Relaxed surfaces of La2Zr3Ge4 (Pnma)

Miller indices refer to the conventional cell with roughly a = 7.4 Å, b = 14.3 Å, c = 7.6 Å. A slab's termination, or an adsorbate's site, needn't be the most stable one. Unless it was free, the lattice is the bulk crystal's, which may come from another functional.

A (121) slab (48 Ge, 24 La and 36 Zr atoms, net moment 27.5 μB), relaxed in r2SCAN:
108
Lattice="10.688 0 0 -0.2043 17.8618 0 0 0 29.899" pbc="T T F"
Zr 0.823 15.478 8.168
La 8.695 17.784 8.635
Ge 8.952 14.757 8.729
La 7.043 12.34 8.772
Zr 10.52 12.446 9.237
Ge 1.279 0.025 9.47
Zr 9.899 5.427 9.539
Ge 5.847 0.167 9.578
Zr 3.429 16.31 9.659
Zr 1.64 7.37 9.922
La 3.631 2.247 10.019
La 3.39 11.012 10.041
Ge 2.037 13.843 9.987
Ge 4.791 13.839 10.042
Ge 0.487 9.966 10.168
Ge 1.665 4.654 10.284
Zr 10.582 2.402 10.512
Ge 6.253 9.97 10.583
La 6.922 6.792 11.025
Ge 4.035 8.167 10.961
Zr -0.061 15.417 11.019
Ge 9.827 7.775 11.164
Ge 8.77 13.122 11.227
La 6.907 15.669 11.161
Ge 8.464 3.925 11.424
Ge 5.763 3.886 11.527
Ge 9.508 0.037 11.637
Zr 8.736 10.388 11.632
Zr 7.148 1.458 11.681
Ge 4.523 17.75 11.916
Zr 0.696 12.336 12.097
Zr 6.126 12.335 12.142
Ge 1.772 3.085 12.537
Zr 10.602 5.362 12.458
La 3.616 5.653 12.636
La 3.437 14.596 12.75
La 1.801 0.067 12.827
La 1.627 8.988 12.961
Ge 3.518 11.574 13.083
Zr 5.285 9.307 13.172
Zr 9.79 2.338 13.513
Zr 4.518 2.318 13.552
Ge 0.54 14.795 13.668
Zr 7.141 4.304 13.926
Zr 8.768 13.256 13.935
Ge 6.341 14.581 14.012
Ge 7.437 10.746 14.21
Ge 10.174 10.779 14.192
Ge 6.013 6.921 14.41
La 8.876 7.861 14.358
La 8.818 16.837 14.401
Ge 7.141 1.586 14.502
Zr 5.162 17.179 14.604
Ge 1.113 6.637 14.783
Ge 9.575 4.832 15.116
Zr 5.321 12.152 15.295
Ge 3.547 9.882 15.397
La 1.812 3.608 15.541
Ge 4.675 4.548 15.489
La 1.665 12.494 15.498
Ge 0.514 0.69 15.707
Ge 3.251 0.723 15.689
Ge 4.143 14.749 15.887
Zr 3.547 7.165 15.973
Zr 1.715 16.075 15.964
Ge 9.943 14.535 16.231
Zr 6.17 9.151 16.347
Zr 0.898 9.131 16.386
Zr 5.403 2.162 16.727
Ge 6.966 17.757 16.816
La 9.061 2.481 16.938
La 8.887 11.402 17.072
La 7.047 14.734 17.149
La 7.072 5.816 17.263
Zr 0.086 6.106 17.441
Ge 8.916 8.384 17.363
Zr 4.358 16.996 17.757
Zr 9.787 16.995 17.802
Ge 5.961 11.581 17.983
Zr 3.54 10.011 18.218
Zr 1.952 1.081 18.267
Ge 1.18 11.432 18.262
Ge 4.925 7.583 18.372
Ge 2.224 7.544 18.475
Ge 0.861 3.694 18.735
La 3.576 13.662 18.738
Ge 1.714 16.209 18.672
Ge 6.653 3.302 18.938
La 3.766 4.677 18.874
Zr -0.143 13.913 18.88
Ge 4.435 1.498 19.316
Zr 0.106 9.067 19.387
Ge 9.023 6.814 19.615
Ge 10.201 1.503 19.731
La 7.298 0.457 19.858
La 7.057 9.221 19.88
Ge 5.692 15.492 19.857
Ge 8.447 15.487 19.912
Zr 9.048 4.099 19.977
Zr 7.054 13.02 20.24
Ge 4.841 11.301 20.321
Zr 0.789 6.042 20.36
Ge 9.409 11.444 20.429
Zr -0.036 16.885 20.662
La 3.441 16.991 21.127
Ge 1.531 14.574 21.17
La 1.789 11.547 21.264
Zr 9.661 13.853 21.731

A (001) slab (32 Ge, 16 La and 24 Zr atoms, net moment 12.1 μB), relaxed in r2SCAN:
72
Lattice="7.485 0 0 0 14.3127 0 0 0 30.8057" pbc="T T F"
Zr 5.285 10.735 8.07
Ge 4.833 7.943 8.317
Ge 4.833 13.526 8.317
Ge 0.421 10.735 8.836
La 7.386 1.294 8.983
Ge 5.566 3.578 8.963
La 7.386 5.863 8.983
Zr 2.57 9.083 9.201
Zr 2.57 12.386 9.201
La 3.703 1.461 10.164
La 3.703 5.696 10.164
Zr 6.334 8.974 10.364
Zr 6.334 12.495 10.364
Ge 1.331 3.578 10.637
Ge 4.125 10.735 10.678
Ge 1.338 7.731 11.208
Ge 1.338 13.738 11.208
Zr 1.311 10.735 11.637
Zr 6.177 3.578 11.653
Ge 6.161 0.685 11.855
Ge 6.161 6.472 11.855
Ge 3.388 3.578 12.598
Ge 6.088 10.735 12.642
Zr 1.175 1.801 12.856
Zr 1.175 5.355 12.856
La 3.755 8.523 12.936
La 3.755 12.946 12.936
Zr 4.893 1.794 14.082
Zr 4.893 5.363 14.082
La 0.033 8.515 14.094
La 0.033 12.955 14.094
Ge 7.13 3.578 14.378
Ge 2.329 10.735 14.47
Ge 2.426 0.65 15.074
Ge 2.426 6.507 15.074
Zr 2.443 3.578 15.337
Zr 5.042 10.735 15.469
Ge 5.059 7.806 15.732
Ge 5.059 13.663 15.732
Ge 5.156 3.578 16.335
Ge 0.355 10.735 16.428
La 7.452 1.358 16.712
La 7.452 5.798 16.712
Zr 2.592 8.95 16.724
Zr 2.592 12.519 16.724
La 3.73 1.367 17.87
La 3.73 5.79 17.87
Zr 6.31 8.958 17.949
Zr 6.31 12.511 17.949
Ge 1.397 3.578 18.163
Ge 4.097 10.735 18.208
Ge 1.324 7.841 18.951
Ge 1.324 13.628 18.951
Zr 6.174 3.578 19.168
Zr 1.308 10.735 19.153
Ge 6.147 0.574 19.597
Ge 6.147 6.582 19.597
Ge 3.36 3.578 20.127
Ge 6.154 10.735 20.169
Zr 1.151 1.817 20.441
Zr 1.151 5.339 20.441
La 3.782 8.617 20.642
La 3.782 12.852 20.642
Zr 4.915 1.927 21.605
Zr 4.915 5.23 21.605
La 0.099 8.45 21.822
Ge 1.919 10.735 21.843
La 0.099 13.019 21.822
Ge 7.064 3.578 21.97
Ge 2.652 0.786 22.488
Ge 2.652 6.37 22.488
Zr 2.2 3.578 22.735

A (131) slab (48 Ge, 24 La and 36 Zr atoms, net moment 15.9 μB), relaxed in r2SCAN:
108
Lattice="10.688 0 0 5.0376 21.4892 0 0 0 27.441" pbc="T T F"
Ge 8.739 3.138 7.729
Zr 8.877 0.537 8.16
Zr 10.164 5.277 8.547
La 6.971 5.628 8.482
Zr 6.226 2.115 8.839
Zr 0.639 2.228 8.763
La 6.727 20.28 8.871
Ge 3.523 1.307 9.172
Ge 9.292 7.781 9.266
Zr 10.337 20.545 9.416
Ge 4.683 7.509 9.598
La 3.497 4.374 9.679
Zr 6.917 9.072 9.823
La 6.908 14.549 9.948
Ge 5.711 11.622 10.025
Ge 8.214 11.616 9.999
Ge 10.812 17.933 9.953
La 13.841 18.887 9.969
Ge 4.146 15.941 10.286
La 12.299 7.71 10.403
Ge 6.029 17.657 10.359
Ge 10.321 0.237 10.505
Ge 7.453 0.266 10.559
Zr 8.846 2.821 10.565
Ge 9.728 15.517 10.582
Ge 11.318 4.376 10.721
Ge 12.168 10.785 10.831
Ge 6.353 4.014 10.951
Zr 10.295 12.826 11.202
La 3.473 13.156 11.321
Zr 4.298 9.705 11.512
Zr 9.638 9.697 11.497
Zr 8.522 17.886 11.494
Ge 8.529 20.65 11.502
Zr 5.261 1.415 11.758
La 8.837 6.166 11.833
La 1.716 1.736 12.078
Zr 5.17 6.48 12.1
La 12.145 16.311 12.289
Zr 11.199 19.777 12.284
Zr 5.905 19.754 12.356
Ge 6.962 8.757 12.501
Zr 7.004 11.534 12.531
Ge 4.117 3.88 12.793
Zr 5.112 16.55 12.774
Ge 13.977 18.862 13.051
Ge 9.972 3.543 13.182
Zr 1.706 5.199 13.215
Ge 3.055 7.705 13.346
La 8.905 0.399 13.38
Ge 10.966 7.7 13.402
Ge 5.793 13.956 13.5
La 8.639 14.919 13.599
Ge 11.55 13.666 13.676
La 12.329 10.555 13.842
Ge 9.418 11.809 13.765
Ge 4.487 11.519 13.941
Ge 10.002 17.774 14.039
La 7.025 3.586 14.061
Ge 7.225 17.77 14.095
Zr 8.574 20.275 14.226
Ge 5.957 0.442 14.259
Ge 6.991 6.613 14.39
Ge 1.124 0.105 14.648
Zr 5.168 8.925 14.667
Zr 3.276 13.941 14.91
Ge 14.005 16.718 14.94
Zr 4.375 5.72 15.085
Zr 9.768 5.698 15.157
La 8.823 9.164 15.152
Zr 5.109 18.995 15.341
La 3.525 2.249 15.363
La 12.131 19.308 15.608
Zr 10.669 2.57 15.683
Ge 1.751 4.825 15.939
Zr 12.445 7.588 15.947
Zr 5.982 15.77 15.929
Zr 11.329 15.777 15.944
La 6.807 12.318 16.12
Zr 10.672 12.649 16.239
Ge 14.615 21.46 16.49
Ge 8.799 14.689 16.61
Ge 9.65 21.099 16.72
Zr 7.083 1.164 16.876
Ge 5.608 3.749 16.936
Ge 8.477 3.72 16.882
Ge 11.239 9.957 16.859
La 8.668 17.764 17.038
Ge 4.251 7.817 17.082
Ge 6.133 9.534 17.155
Ge 4.568 13.853 17.416
Ge 12.754 13.858 17.442
La 7.127 6.587 17.472
Ge 10.156 7.541 17.488
La 3.371 10.926 17.493
Zr 14.05 16.402 17.618
Ge 5.597 17.965 17.843
La 6.782 21.1 17.762
Zr 10.63 4.929 18.025
Ge 11.675 17.693 18.175
Ge 1.719 2.678 18.269
Zr 9.704 1.87 18.602
La 3.552 5.195 18.57
Zr 4.603 1.758 18.678
Zr 10.803 20.197 18.894
La 13.997 19.846 18.959
Zr 7.053 3.449 19.281
Ge 7.191 0.848 19.712

A (201) slab (64 Ge, 32 La and 48 Zr atoms, net moment 27.4 μB), relaxed in r2SCAN:
144
Lattice="14.3127 0 0 0 16.9958 0 0 0 28.9784" pbc="T T F"
Zr 1.826 0.479 8.13
Zr 5.33 0.479 8.13
Ge 7.936 16.311 8.272
Ge 13.533 16.311 8.272
La 8.397 2.337 8.452
La 13.072 2.337 8.452
Ge 3.578 2.54 8.522
Ge 3.578 15.493 8.538
Zr 10.735 16.324 8.487
Zr 8.871 13.74 8.574
Zr 12.598 13.74 8.574
La 8.584 9.743 8.917
La 12.885 9.743 8.917
Ge 0.489 12.168 9.07
Ge 6.668 12.168 9.07
Zr 3.578 12.251 9.074
Ge 3.578 5.09 9.336
Ge 3.578 9.484 9.405
Ge 10.735 11.747 9.474
Ge 10.735 7.569 9.716
La 1.508 7.176 9.897
La 5.648 7.176 9.897
Zr 10.735 4.793 10.012
Ge 7.807 4.87 10.039
Ge 13.663 4.87 10.039
Ge 10.735 1.613 10.184
La 1.341 14.75 10.45
La 5.816 14.75 10.45
Zr 1.767 3.378 10.52
Zr 5.389 3.378 10.52
Ge 0.586 0.896 10.559
Ge 6.57 0.896 10.559
Ge 10.735 14.437 10.555
Zr 3.578 0.56 10.664
Zr 1.772 10.825 11.131
Zr 5.384 10.825 11.131
Zr 8.959 16.441 11.126
Zr 12.51 16.441 11.126
Zr 8.95 6.819 11.715
Zr 12.519 6.819 11.715
Ge 7.777 9.291 11.735
Ge 13.693 9.291 11.735
Zr 10.735 9.6 11.718
Ge 3.578 8.603 11.844
La 8.55 12.434 11.768
La 12.919 12.434 11.768
Ge 3.578 12.801 11.823
Zr 3.578 5.575 12.244
La 8.578 2.844 12.287
La 12.891 2.844 12.287
Ge 0.641 5.339 12.345
Ge 6.516 5.339 12.345
Ge 3.578 2.731 12.605
Ge 3.578 15.418 12.72
Ge 10.735 4.901 12.874
Ge 10.735 0.6 13.05
Ge 7.787 14.995 13.216
Ge 13.682 14.995 13.216
La 1.403 0.465 13.417
La 5.753 0.465 13.417
Zr 10.735 14.733 13.384
Ge 10.735 11.62 13.697
Ge 10.735 7.545 13.812
Ge 0.642 10.989 13.798
Ge 6.514 10.989 13.798
La 1.377 7.891 13.866
La 5.779 7.891 13.866
Zr 3.578 10.724 13.874
Zr 1.792 13.504 13.933
Zr 5.365 13.504 13.933
Zr 1.779 3.941 14.521
Zr 5.377 3.941 14.521
Zr 8.935 9.501 14.457
Zr 12.534 9.501 14.457
Zr 8.948 16.934 15.045
Zr 12.521 16.934 15.045
Zr 10.735 2.719 15.104
La 8.534 5.551 15.113
La 12.936 5.551 15.113
Ge 7.799 2.453 15.18
Ge 13.67 2.453 15.18
Ge 3.578 5.897 15.166
Ge 3.578 1.823 15.281
La 8.559 12.978 15.561
La 12.91 12.978 15.561
Zr 3.578 15.706 15.595
Ge 0.63 15.444 15.762
Ge 6.526 15.444 15.762
Ge 3.578 12.842 15.929
Ge 3.578 8.542 16.105
Ge 10.735 15.02 16.258
Ge 10.735 10.712 16.373
Ge 7.797 8.103 16.633
Ge 13.672 8.103 16.633
Zr 10.735 7.868 16.734
La 1.422 10.599 16.691
La 5.734 10.599 16.691
Ge 10.735 4.84 17.135
Ge 10.735 0.641 17.155
La 1.394 1.008 17.211
La 5.762 1.008 17.211
Ge 0.62 4.152 17.243
Ge 6.536 4.152 17.243
Zr 3.578 3.842 17.26
Zr 1.794 6.624 17.263
Zr 5.363 6.624 17.263
Zr 8.929 2.618 17.848
Zr 12.54 2.618 17.848
Zr 1.803 13.998 17.853
Zr 5.354 13.998 17.853
Zr 10.735 12.882 18.315
Ge 7.743 12.546 18.42
Ge 13.726 12.546 18.42
Ge 3.578 16.001 18.424
Zr 8.924 10.065 18.459
Zr 12.546 10.065 18.459
La 8.497 15.688 18.529
La 12.972 15.688 18.529
Ge 3.578 11.83 18.794
Ge 0.65 8.573 18.94
Ge 6.506 8.573 18.94
Zr 3.578 8.649 18.966
La 8.664 6.266 19.082
La 12.805 6.266 19.082
Ge 3.578 5.873 19.262
Ge 3.578 1.695 19.505
Ge 10.735 3.959 19.574
Ge 10.735 8.352 19.643
Zr 10.735 1.191 19.904
Ge 7.645 1.274 19.909
Ge 13.824 1.274 19.909
La 1.428 3.7 20.061
La 5.729 3.7 20.061
Ge 10.735 14.945 20.441
Zr 1.715 16.698 20.404
Zr 5.442 16.698 20.404
Ge 10.735 10.902 20.456
La 1.24 11.106 20.526
La 5.916 11.106 20.526
Zr 3.578 14.115 20.491
Ge 0.779 14.127 20.707
Ge 6.377 14.127 20.707
Zr 8.983 12.963 20.849
Zr 12.486 12.963 20.849

A (120) slab (32 Ge, 16 La and 24 Zr atoms, net moment 17.7 μB), relaxed in r2SCAN:
72
Lattice="7.6294 0 0 0 20.7112 0 0 0 25.5378" pbc="T T F"
Ge 4.831 18.378 7.873
Ge 4.228 1.915 8.276
Zr 5.122 15.593 8.294
Zr 6.143 20.704 8.272
La 6.335 4.127 8.563
La 1.262 14.363 8.597
Ge 6.275 7.288 8.717
Zr 7.43 17.776 8.658
La 2.39 20.265 8.85
Ge 4.101 13.174 8.944
La 5.085 9.984 8.958
Ge 0.268 11.171 9.108
Ge 2.833 17.071 9.099
Zr 3.695 6.573 9.405
Zr 1.024 8.544 9.67
Ge 0.283 1.79 9.762
Zr 2.543 3.428 9.792
Ge 1.037 5.762 9.991
Ge 6.631 15.787 10.484
Zr 6.292 12.957 10.63
Zr 5.066 18.153 10.669
Ge 7.33 19.814 10.659
Zr 3.83 15.122 11.066
La 5.133 1.4 11.246
Ge 4.786 4.604 11.153
Ge 3.406 8.651 11.231
La 2.491 11.749 11.178
Ge 7.221 10.349 11.462
Ge 0.953 14.323 11.734
La 1.35 17.53 11.746
La 6.278 7.151 11.818
Zr 0.068 3.828 11.889
Zr 1.303 0.867 12.268
Zr 2.576 6.051 12.331
Ge 3.458 19.87 12.32
Ge 2.807 3.158 12.583
Ge 4.822 13.072 12.955
Zr 5.054 10.179 13.207
Ge 4.172 17.071 13.218
Zr 6.327 15.364 13.27
Zr 7.561 12.402 13.649
La 1.352 9.08 13.72
Ge 6.676 1.907 13.804
La 6.279 19.412 13.792
Ge 0.409 5.882 14.076
Ge 4.223 7.579 14.307
La 2.496 14.83 14.292
La 5.138 4.482 14.36
Ge 2.843 11.626 14.385
Zr 3.8 1.108 14.471
Zr 1.338 3.273 14.908
Ge 0.299 17.127 14.879
Zr 2.563 18.788 14.869
Ge 0.998 0.444 15.053
Ge 6.593 10.469 15.547
Zr 5.087 12.803 15.746
Ge 7.347 14.441 15.776
Zr 6.606 7.687 15.868
Zr 3.935 9.657 16.132
Ge 7.362 5.059 16.43
Ge 4.797 19.871 16.439
Ge 3.528 3.057 16.594
La 2.544 6.246 16.58
La 5.239 16.677 16.688
Ge 1.355 8.943 16.821
La 6.367 1.868 16.941
Zr 0.2 19.165 16.879
La 1.294 12.104 16.974
Zr 2.507 0.638 17.243
Ge 3.401 14.315 17.262
Zr 1.487 16.238 17.265
Ge 2.798 18.564 17.665

A (100) slab (32 Ge, 16 La and 24 Zr atoms, net moment 20.7 μB), relaxed in r2SCAN:
72
Lattice="7.6294 0 0 0 14.3127 0 0 0 29.7204" pbc="T T F"
Ge 0.688 3.578 7.76
Zr 6.366 1.808 8.235
Zr 6.366 5.349 8.235
Ge 0.224 7.745 8.219
Zr 0.362 10.735 8.25
Ge 0.224 13.724 8.219
La 2.466 1.471 9.044
La 2.466 5.686 9.044
Ge 2.845 10.735 9.135
La 5.054 8.611 9.18
La 5.054 12.858 9.18
Ge 4.854 3.578 9.621
Ge 7.316 0.575 10.512
Zr 7.603 3.578 10.535
Ge 7.316 6.581 10.512
Zr 1.271 8.966 10.575
Zr 1.271 12.503 10.575
Ge 6.624 10.735 10.685
Ge 2.85 3.578 11.452
Ge 3.508 7.781 11.662
Ge 3.508 13.688 11.662
Zr 5.105 1.78 11.777
Zr 5.105 5.377 11.777
Zr 3.811 10.735 11.788
Ge 1.059 10.735 12.787
La 1.356 1.383 12.963
La 1.356 5.773 12.963
La 6.313 8.546 13.015
La 6.313 12.923 13.015
Ge 6.614 3.578 13.269
Zr 3.878 3.578 14.205
Zr 2.546 8.934 14.211
Zr 2.546 12.535 14.211
Ge 4.151 0.648 14.265
Ge 4.151 6.509 14.265
Ge 4.79 10.735 14.469
Ge 0.975 3.578 15.251
Zr 6.36 1.778 15.51
Zr 6.36 5.378 15.51
Ge 0.336 7.804 15.455
Zr 0.063 10.735 15.516
Ge 0.336 13.665 15.455
Ge 2.799 10.735 16.451
La 2.498 1.39 16.706
La 2.498 5.767 16.706
La 5.17 8.539 16.758
La 5.17 12.93 16.758
Ge 4.874 3.578 16.933
Zr 7.626 3.578 17.933
Zr 1.29 8.936 17.943
Zr 1.29 12.533 17.943
Ge 7.323 0.625 18.059
Ge 7.323 6.531 18.059
Ge 6.665 10.735 18.269
Ge 2.809 3.578 19.036
Zr 5.086 1.81 19.145
Zr 5.086 5.346 19.145
Ge 3.501 7.732 19.208
Zr 3.788 10.735 19.185
Ge 3.501 13.737 19.208
Ge 1.039 10.735 20.1
La 1.239 1.455 20.54
La 1.239 5.702 20.54
Ge 6.66 3.578 20.585
La 6.281 8.627 20.677
La 6.281 12.842 20.677
Ge 4.039 0.588 21.501
Zr 4.177 3.578 21.47
Ge 4.039 6.568 21.501
Zr 2.552 8.964 21.485
Zr 2.552 12.505 21.485
Ge 4.503 10.735 21.961

A (221) slab (64 Ge, 32 La and 48 Zr atoms, net moment 24.3 μB), relaxed in r2SCAN:
144
Lattice="16.1518 0 0 -3.4687 16.6381 0 0 0 29.8533" pbc="T T F"
Zr 10.125 15.462 8.172
Zr 12.157 13.116 8.883
La 15.09 2.145 8.955
Ge 10.59 10.759 9.033
Ge 12.65 15.873 9.047
Ge 11.164 6.532 9.174
La 13.084 9.298 9.213
Ge 12.285 0.956 9.314
Zr 11.925 3.935 9.485
Ge 9.531 13.321 9.786
Zr 2.094 0.946 9.937
Ge 7.415 7.762 9.912
La 7.523 10.901 9.852
Zr 7.37 15.019 9.941
Ge 6.983 3.514 9.978
Zr 8.879 5.464 10.22
Ge -1.871 12 10.227
La 3.391 15.119 10.266
La 9.297 1.538 10.38
La 4.998 5.777 10.446
Ge 14.329 4.614 10.583
Zr 10.039 8.521 10.746
Zr 3.536 11.132 10.927
Ge 5.366 8.983 11.019
Ge 5.669 13.102 11.037
Ge 0.539 15.935 10.99
Ge 2.969 3.283 11.051
Zr 10.493 15.605 11.11
Zr 5.251 1.835 11.244
Zr 0.771 12.829 11.306
La -0.358 7.299 11.412
Ge -0.114 0.878 11.624
Zr 12.208 6.132 11.712
Ge 1.22 10.082 11.697
La -2.184 14.618 11.815
Ge 10.542 3.789 11.947
Ge 2.171 5.697 11.86
La 11.407 11.717 11.881
Zr 0.398 3.54 12.1
Ge 12.755 8.759 12.135
Ge 7.909 16.302 12.24
La 13.132 2.275 12.326
Zr 8.306 13.434 12.407
Ge 8.815 10.362 12.626
Zr -1.365 10.767 12.64
Ge 7.509 0.699 12.714
Zr 7.345 7.874 12.699
Ge 3.44 13.216 12.734
Ge 9.609 6.339 12.803
Zr 2.54 1.101 12.91
La 7.536 3.871 13.107
La 3.374 8.132 13.185
Zr 5.607 15.122 13.161
Ge 14.411 5.093 13.308
La 5.843 11.12 13.503
Ge 10.928 14.239 13.527
Zr 3.611 4.162 13.675
La 1.682 15.402 13.786
Zr 10.056 1.514 13.975
Ge 0.383 8.912 14.036
Ge -0.38 12.96 13.975
Ge 5.197 1.954 14.089
Ge 5.722 6.1 14.089
Zr 10.542 8.546 14.119
Zr 1.892 11.376 14.143
Zr 0.841 5.862 14.396
La 15.656 0.369 14.559
Ge 12.655 10.495 14.564
Ge 1.289 3.039 14.716
Ge -1.339 15.464 14.827
Zr 8.76 15.769 14.779
La 11.437 4.674 14.92
La 13.929 7.612 14.933
Ge 7.085 13.46 15.026
Ge 7.926 9.246 15.138
Zr 13.137 13.154 15.075
Ge 12.711 1.79 15.29
La 9.71 11.917 15.294
Zr 8.373 6.423 15.457
Zr 7.323 0.91 15.71
Zr 14.824 3.739 15.735
Ge 8.832 3.373 15.818
Ge 3.492 6.185 15.764
Ge 4.018 10.332 15.765
Zr -0.842 10.772 15.879
Ge 6.126 15.963 15.878
La 4.064 13.522 16.067
Zr 5.603 8.123 16.179
La 3.372 1.165 16.35
Ge 10.969 14.684 16.327
Ge 10.955 7.192 16.545
La 5.84 4.153 16.669
La 1.679 8.415 16.747
Zr 0.138 13.801 16.692
Zr 6.675 11.184 16.943
Ge -0.394 5.946 17.05
Ge 1.705 11.587 17.139
Ge 2.306 15.708 17.119
Zr 10.579 1.518 17.214
Ge 0.399 1.923 17.227
Zr 1.869 4.411 17.154
Zr -2.561 15.49 17.446
La 12.234 10.01 17.527
Ge -2.163 12.621 17.613
Ge 12.611 3.527 17.718
Zr 8.817 8.745 17.753
Ge -1.328 8.496 17.906
La 13.959 0.568 17.972
Ge 7.044 6.588 17.993
La 7.93 14.305 18.038
Zr 13.158 6.153 18.142
Ge 7.994 2.203 18.157
Ge 9.329 11.407 18.23
La 9.573 4.986 18.441
Zr 4.975 16.095 18.547
Zr 3.964 10.45 18.61
Zr 11.404 13.318 18.744
Ge 3.849 3.302 18.834
Ge 6.246 9.002 18.802
Ge 0.077 15.822 18.816
Zr 5.679 1.153 18.926
Ge 5.207 12.989 18.863
Zr 15.327 3.764 19.108
Ge 11.037 7.671 19.27
La 4.217 6.508 19.408
La -0.082 10.747 19.474
Ge 11.085 0.285 19.626
Zr 0.336 6.821 19.634
La 2.354 13.804 19.588
Ge 1.8 4.523 19.942
Ge 2.231 8.772 19.875
Zr 7.12 11.339 19.917
Zr -1.624 13.904 19.912
La 1.692 1.385 20.001
Ge 12.367 15.603 20.067
Zr 13.441 8.35 20.368
Ge 13.081 11.329 20.539
La 12.282 2.987 20.64
Ge 14.202 5.753 20.679
Ge 14.777 1.526 20.821
Ge 9.248 13.05 20.806
La 10.277 10.14 20.898
Zr 9.74 15.807 20.97
Zr 11.773 13.461 21.681
